Relaxed point defects in ReRh (Pmma)

Each is one defect in a periodic cell, named by the atoms that it adds and removes. Nearby atoms may have rearranged, and its site needn't be the most stable one. Unless it was free, the lattice is the bulk crystal's, which may come from another functional.

One Re vacancy (Re23Rh24), relaxed in PBEsol:
47
Lattice="0 8.0533 -4.7706 0 8.0533 4.7706 8.6595 0 4.7706" pbc="T T T"
Re 3.235 8.053 -1.639
Rh 1.082 4.022 -0.786
Rh 1.082 6.709 -0.766
Rh 5.379 6.717 -0.785
Rh 1.082 9.397 -0.766
Rh 5.379 9.389 -0.785
Rh 1.082 12.085 -0.786
Rh 3.251 4.023 0.784
Rh 3.246 6.711 0.802
Rh 7.555 6.709 0.8
Rh 3.246 9.395 0.802
Rh 7.555 9.398 0.8
Rh 3.251 12.083 0.784
Re 1.082 2.654 1.606
Re 5.409 2.685 1.606
Re 1.082 5.345 1.618
Re 5.415 5.368 1.606
Re 1.082 8.053 1.612
Re 5.427 8.053 1.616
Re 5.415 10.738 1.606
Re 1.082 10.762 1.618
Re 5.409 13.422 1.606
Re 1.082 13.453 1.606
Re 7.589 8.053 3.132
Re 3.227 2.669 3.158
Re 7.573 2.68 3.17
Re 3.251 5.373 3.17
Re 7.598 5.384 3.158
Re 3.216 8.053 3.194
Re 3.251 10.734 3.17
Re 7.598 10.722 3.158
Re 3.227 13.438 3.158
Re 7.573 13.426 3.17
Rh 5.412 4.027 3.984
Rh 1.082 6.706 3.987
Rh 5.446 6.717 3.986
Rh 1.082 9.4 3.987
Rh 5.446 9.389 3.986
Rh 5.412 12.08 3.984
Rh 7.574 4.023 5.555
Rh 3.269 6.709 5.57
Rh 7.578 6.711 5.573
Rh 3.269 9.398 5.57
Rh 7.578 9.395 5.573
Rh 7.574 12.083 5.555
Re 5.398 8.053 6.387
Re 7.608 8.053 7.965

One Rh vacancy (Re24Rh23), relaxed in PBEsol:
47
Lattice="0 8.0533 -4.7706 0 8.0533 4.7706 8.6595 0 4.7706" pbc="T T T"
Re 1.082 8.083 -3.128
Re 3.219 8.098 -1.6
Rh 1.082 4.006 -0.789
Rh 1.082 6.701 -0.778
Rh 5.41 6.714 -0.779
Rh 5.419 9.396 -0.786
Rh 1.082 12.091 -0.778
Rh 3.249 4.029 0.778
Rh 3.238 6.72 0.778
Rh 7.575 6.709 0.778
Rh 3.25 9.396 0.754
Rh 7.574 9.396 0.77
Rh 3.238 12.071 0.778
Re 1.082 2.655 1.643
Re 5.398 2.687 1.615
Re 1.082 5.367 1.61
Re 5.412 5.369 1.607
Re 1.082 8.065 1.579
Re 5.426 8.051 1.615
Re 1.082 10.726 1.579
Re 5.426 10.74 1.615
Re 1.082 13.424 1.61
Re 5.412 13.422 1.607
Re 3.219 2.64 3.17
Re 7.574 2.687 3.154
Re 3.243 5.37 3.16
Re 7.581 5.368 3.16
Re 3.251 8.051 3.154
Re 7.605 8.098 3.17
Re 3.251 10.74 3.154
Re 7.605 10.693 3.17
Re 3.243 13.421 3.16
Re 7.581 13.423 3.16
Rh 5.41 4.024 3.992
Rh 1.082 6.732 3.982
Rh 5.415 6.714 3.992
Rh 1.082 9.396 3.97
Rh 5.405 9.396 3.985
Rh 5.415 12.077 3.992
Rh 7.575 4.029 5.548
Rh 3.249 6.709 5.548
Rh 7.586 6.72 5.549
Rh 3.25 9.396 5.541
Rh 7.574 9.396 5.525
Rh 7.586 12.071 5.549
Re 5.398 8.051 6.386
Re 7.574 8.051 7.925
